Relaxed structures: P-6m2 LiPd(10-11) on I-42d CuGaS2(110)

6 cells of LiPd(10-11) on 2 of CuGaS2(110), with [01-1-1] along [1-11]; the film is strained by +2.7% and −3.2% in the plane and +0.8% along its normal. The learned potential PET-MAD placed the film on the substrate, for up to three pairs of terminations. DFT then relaxed up to 6 Å on each side of the interface, with the rest of the substrate held and the rest of the film rigid, and the same atoms of each slab alone.

The interface (24 Cu, 24 Ga, 36 Li, 36 Pd and 48 S atoms), relaxed in r2SCAN+rVV10:
168
Lattice="6.4373 0 0 2.3081 12.1945 0 0 0 48" pbc="T T F"
S 3.248 2.337 7.336
S 7.621 8.434 7.336
S 5.389 5.406 7.66
S 3.324 11.504 7.66
Ga 2.928 0.373 8.181
Cu 5.068 3.237 8.19
Ga 7.301 6.471 8.181
Cu 3.003 9.334 8.19
Cu 2.353 2.87 9.358
Cu 6.726 8.968 9.358
S 2.195 5.25 9.536
Ga 4.312 6.092 9.533
S 6.568 11.347 9.536
Ga 8.684 12.189 9.533
S 6.526 2.283 9.568
S 4.461 8.38 9.568
S 3.263 2.287 11.402
Ga 5.424 3.061 11.412
S 5.42 5.346 11.419
Cu 7.58 6.093 11.397
S 7.636 8.384 11.402
Ga 3.359 9.158 11.412
S 3.355 11.443 11.419
Cu 5.516 12.19 11.397
Cu 0 0 13.288
S 6.467 2.285 13.29
Ga 2.186 3.049 13.288
S 2.218 5.337 13.286
Cu 4.373 6.097 13.288
S 4.402 8.382 13.29
Ga 6.559 9.146 13.288
S 6.59 11.434 13.286
Ga 3.219 0 15.164
S 3.25 2.288 15.166
Cu 5.405 3.049 15.164
S 5.434 5.334 15.162
Ga 1.154 6.097 15.164
S 7.623 8.385 15.166
Cu 3.34 9.146 15.164
S 3.37 11.431 15.162
Ga 0 0 17.04
S 6.469 2.288 17.038
Cu 2.186 3.049 17.04
S 2.216 5.334 17.041
Ga 4.373 6.097 17.04
S 4.404 8.385 17.038
Cu 6.559 9.146 17.04
S 6.588 11.431 17.041
Cu 3.219 0 18.916
S 3.248 2.285 18.914
Ga 5.405 3.049 18.916
S 5.436 5.337 18.917
Cu 1.154 6.097 18.916
S 7.621 8.382 18.914
Ga 3.34 9.146 18.916
S 3.372 11.434 18.917
Cu 0 0 20.791
S 6.467 2.285 20.793
Ga 2.186 3.049 20.791
S 2.218 5.337 20.79
Cu 4.373 6.097 20.791
S 4.402 8.382 20.793
Ga 6.559 9.146 20.791
S 6.59 11.434 20.79
Ga 3.219 0 22.667
S 3.25 2.288 22.669
Cu 5.405 3.049 22.667
S 5.434 5.334 22.665
Ga 1.154 6.097 22.667
S 7.623 8.385 22.669
Cu 3.34 9.146 22.667
S 3.37 11.431 22.665
Ga 6.436 0.008 24.535
S 6.475 2.296 24.492
Cu 2.176 3.063 24.529
S 2.233 5.342 24.532
Ga 4.391 6.113 24.53
S 4.438 8.385 24.522
Cu 6.602 9.145 24.592
S 6.583 11.433 24.565
S 3.235 2.324 26.376
Ga 5.385 3.027 26.363
S 5.438 5.358 26.439
Cu 1.314 6.133 26.419
Ga 3.321 9.044 26.393
S 3.372 11.37 26.402
Cu 3.27 0.021 26.457
S 7.572 8.459 26.544
Cu 8.194 12.02 27.825
Cu 3.864 6.215 27.87
S 6.498 2.076 28.069
Li 6.355 7.032 28.322
S 1.956 5.195 28.423
S 4.283 8.383 28.382
Ga 2.326 2.712 28.488
S 6.126 11.737 28.644
Ga 7.769 9.609 28.854
Li 3.848 12.161 29.602
Li 2.338 7.027 29.915
Li 4.123 4.663 29.992
Li 5.524 9.881 29.972
Pd 3.66 1.393 30.29
Li 5.984 2.417 30.273
Pd 3.191 9.498 30.395
Pd 6.783 5.453 30.491
Pd 7.887 11.604 30.479
Pd 4.966 7.385 30.561
Pd 2.014 3.44 30.762
Li 7.577 9.548 32.005
Li 1.75 1.467 32.145
Li 5.831 11.72 32.151
Li 4.725 5.6 32.301
Li 3.01 7.677 32.305
Li 6.455 3.709 32.368
Pd 3.937 3.15 32.53
Pd 3.251 11.273 32.469
Pd 5.642 1.142 32.551
Pd 2.159 5.258 32.628
Pd 6.756 7.183 32.572
Pd 5.043 9.279 32.556
Li 7.723 11.464 34.242
Li 3.672 1.313 34.293
Li 1.934 3.313 34.264
Li 4.848 7.431 34.326
Li 3.048 9.498 34.294
Li 6.621 5.408 34.362
Pd 1.04 0.893 34.587
Pd 5.726 2.938 34.635
Pd 3.971 4.977 34.628
Pd 2.22 7.047 34.634
Pd 6.885 9.058 34.581
Pd 5.112 11.082 34.587
Li 5.537 1.125 36.404
Li 3.776 3.158 36.404
Li 2.015 5.19 36.404
Li 6.691 7.223 36.404
Li 4.93 9.255 36.404
Li 3.169 11.288 36.404
Pd 2.904 0.714 36.661
Pd 1.143 2.746 36.661
Pd 5.819 4.779 36.661
Pd 4.058 6.811 36.661
Pd 2.297 8.844 36.661
Pd 6.973 10.876 36.661
Li 0.985 0.95 38.491
Li 5.661 2.982 38.491
Li 3.9 5.015 38.491
Li 2.139 7.047 38.491
Li 6.815 9.079 38.491
Li 5.054 11.112 38.491
Pd 4.752 0.499 38.718
Pd 2.991 2.531 38.718
Pd 1.23 4.564 38.718
Pd 5.906 6.596 38.718
Pd 4.145 8.628 38.718
Pd 2.384 10.661 38.718
Pd 0.201 0.32 40.699
Li 2.847 0.771 40.721
Pd 4.877 2.352 40.699
Li 1.086 2.804 40.721
Pd 3.116 4.385 40.699
Li 5.762 4.836 40.721
Pd 1.355 6.417 40.699
Li 4.001 6.869 40.721
Pd 6.032 8.45 40.699
Li 2.24 8.901 40.721
Pd 4.27 10.482 40.699
Li 6.916 10.934 40.721

The strained slab of P-6m2 LiPd(10-11) alone (36 Li and 36 Pd atoms), relaxed in r2SCAN+rVV10:
72
Lattice="6.4373 0 0 2.3081 12.1945 0 0 0 24" pbc="T T F"
Li 1.141 0.456 6.659
Li 5.817 2.488 6.659
Li 4.056 4.52 6.658
Li 2.295 6.553 6.659
Li 6.971 8.587 6.657
Li 5.21 10.619 6.659
Pd 3.612 1.291 7.155
Pd 1.852 3.323 7.155
Pd 6.527 5.355 7.155
Pd 4.767 7.388 7.155
Pd 3.006 9.42 7.155
Pd 7.681 11.453 7.155
Li 1.767 1.598 8.885
Li 6.443 3.63 8.885
Li 4.682 5.663 8.884
Li 2.922 7.695 8.884
Li 7.598 9.727 8.884
Li 5.836 11.76 8.884
Pd 5.644 1.163 9.059
Pd 3.883 3.196 9.059
Pd 2.122 5.229 9.059
Pd 6.798 7.261 9.058
Pd 5.037 9.293 9.059
Pd 3.276 11.326 9.059
Li 3.692 1.38 10.866
Li 1.93 3.413 10.865
Li 6.606 5.446 10.865
Li 4.846 7.478 10.865
Li 3.085 9.51 10.865
Li 7.761 11.542 10.865
Pd 1.062 0.927 11.177
Pd 5.737 2.96 11.177
Pd 3.977 4.992 11.177
Pd 2.215 7.024 11.177
Pd 6.892 9.057 11.177
Pd 5.131 11.089 11.177
Li 5.57 1.133 12.963
Li 3.809 3.165 12.963
Li 2.048 5.198 12.963
Li 6.724 7.23 12.963
Li 4.963 9.262 12.963
Li 3.202 11.295 12.963
Pd 2.937 0.721 13.219
Pd 1.175 2.754 13.219
Pd 5.852 4.786 13.219
Pd 4.09 6.819 13.219
Pd 2.33 8.851 13.219
Pd 7.006 10.883 13.219
Li 1.018 0.957 15.049
Li 5.694 2.99 15.049
Li 3.933 5.022 15.049
Li 2.172 7.054 15.049
Li 6.848 9.087 15.049
Li 5.087 11.119 15.049
Pd 4.785 0.506 15.277
Pd 3.024 2.539 15.277
Pd 1.263 4.571 15.277
Pd 5.939 6.603 15.277
Pd 4.178 8.636 15.277
Pd 2.417 10.668 15.277
Pd 0.234 0.327 17.258
Li 2.88 0.779 17.279
Pd 4.91 2.36 17.258
Li 1.119 2.811 17.279
Pd 3.149 4.392 17.258
Li 5.795 4.844 17.279
Pd 1.388 6.425 17.258
Li 4.034 6.876 17.279
Pd 6.064 8.457 17.258
Li 2.273 8.909 17.279
Pd 4.303 10.489 17.258
Li 6.949 10.941 17.279
